Relaxed structures: P-4m2 AlInAs2(112) [zincblende (110)] on I-43d Bi4Si3O12(110)

3 cells of AlInAs2(112) on 2 of Bi4Si3O12(110), with [20-1] along [001]; the film is strained by +1.0% and +0.6% in the plane and −0.5% along its normal. The learned potential PET-MAD placed the film on the substrate, for up to three pairs of terminations. DFT then relaxed up to 6 Å on each side of the interface, with the rest of the substrate held and the rest of the film rigid, and the same atoms of each slab alone.

The strained slab of P-4m2 AlInAs2(112) [zincblende (110)] alone (33 Al, 66 As and 33 In atoms), relaxed in r2SCAN+rVV10:
132
Lattice="5.9114 8.3599 0 -11.8227 8.3599 0 0 0 34.56" pbc="T T F"
As 1.515 5.615 6.642
As -8.336 8.402 6.642
As -0.455 11.189 6.642
As -2.577 3.944 6.807
As -4.548 9.517 6.807
As -6.519 15.091 6.807
In -0.967 5.915 7.377
In -10.819 8.701 7.377
In -2.937 11.488 7.377
Al -4.844 4.537 7.466
Al 3.037 7.323 7.467
Al -6.814 10.111 7.467
In 1.866 4.249 8.889
As -5.435 6.373 8.946
In -7.986 7.036 8.889
As 2.447 9.159 8.946
In -0.104 9.823 8.889
As -7.405 11.946 8.946
Al -2.071 2.853 8.958
Al -4.042 8.427 8.958
Al -6.012 14.001 8.958
As 0.301 2.137 9.123
As -1.67 7.71 9.123
As -3.64 13.284 9.123
As -2.483 4.26 10.984
As -4.454 9.833 10.984
As -6.425 15.406 10.984
In -5.04 4.899 11.106
As 1.287 5.562 11.132
Al -1.083 6.318 11.1
In 2.841 7.686 11.106
As -8.565 8.349 11.132
Al -10.936 9.104 11.101
In -7.011 10.473 11.105
As -0.683 11.136 11.132
Al -3.054 11.891 11.1
As 0.458 2.174 13.06
In -2.086 2.829 13.148
Al 1.848 4.231 13.144
Al -8.005 7.018 13.144
As -1.512 7.747 13.06
In -4.057 8.402 13.148
Al -0.123 9.805 13.144
As -3.483 13.321 13.06
In -6.027 13.976 13.148
As -5.63 6.296 13.232
As 2.252 9.083 13.232
As -7.6 11.87 13.232
As 1.429 5.652 15.128
As -8.423 8.439 15.128
As -0.542 11.225 15.128
Al -5.064 4.923 15.212
In -1.116 6.307 15.215
Al 2.818 7.709 15.212
In -10.968 9.094 15.215
Al -7.034 10.496 15.212
In -3.086 11.881 15.215
As -2.689 4.201 15.299
As -4.659 9.775 15.299
As -6.63 15.348 15.299
As -5.482 6.343 17.195
As 2.399 9.13 17.195
As -7.453 11.917 17.195
Al -2.123 2.828 17.279
In 1.825 4.212 17.283
In -8.027 6.999 17.283
Al -4.093 8.401 17.279
In -0.145 9.786 17.283
Al -6.063 13.974 17.279
As 0.252 2.106 17.367
As -1.718 7.68 17.367
As -3.689 13.253 17.367
As -2.541 4.248 19.262
In -5.086 4.904 19.35
Al -1.152 6.306 19.347
In 2.796 7.69 19.35
Al -11.004 9.092 19.347
As -4.512 9.822 19.262
In -7.056 10.477 19.35
Al -3.122 11.879 19.347
As -6.482 15.395 19.262
As 1.223 5.584 19.434
As -8.63 8.371 19.434
As -0.748 11.158 19.434
As 0.4 2.153 21.33
As -1.571 7.727 21.33
As -3.541 13.3 21.33
In -2.145 2.808 21.417
Al 1.789 4.211 21.414
Al -8.063 6.997 21.414
In -4.115 8.382 21.417
Al -0.181 9.784 21.414
In -6.086 13.955 21.417
As -5.689 6.276 21.501
As 2.193 9.063 21.501
As -7.659 11.849 21.501
As 1.39 5.599 23.419
As -8.462 8.386 23.419
As -0.58 11.172 23.419
Al -5.122 4.891 23.459
In -1.155 6.267 23.456
Al 2.76 7.678 23.459
In -11.008 9.054 23.456
Al -7.092 10.464 23.459
In -3.126 11.841 23.456
As -2.741 4.164 23.583
As -4.711 9.738 23.583
As -6.682 15.311 23.583
As -5.548 6.34 25.434
As 2.334 9.127 25.434
As -7.518 11.914 25.434
As 0.193 2.085 25.617
Al -2.174 2.81 25.608
As -1.777 7.659 25.617
Al -4.144 8.384 25.608
As -3.748 13.232 25.617
Al -6.114 13.957 25.608
In 1.751 4.206 25.658
In -8.101 6.993 25.658
In -0.22 9.779 25.658
Al -1.085 5.876 27.118
Al -10.937 8.663 27.118
Al -3.055 11.45 27.118
In -4.971 4.5 27.166
In 2.91 7.286 27.166
In -6.942 10.073 27.166
As -2.481 3.985 27.747
As -4.451 9.559 27.747
As -6.421 15.132 27.747
As 1.177 5.485 27.913
As -8.676 8.271 27.913
As -0.794 11.058 27.913
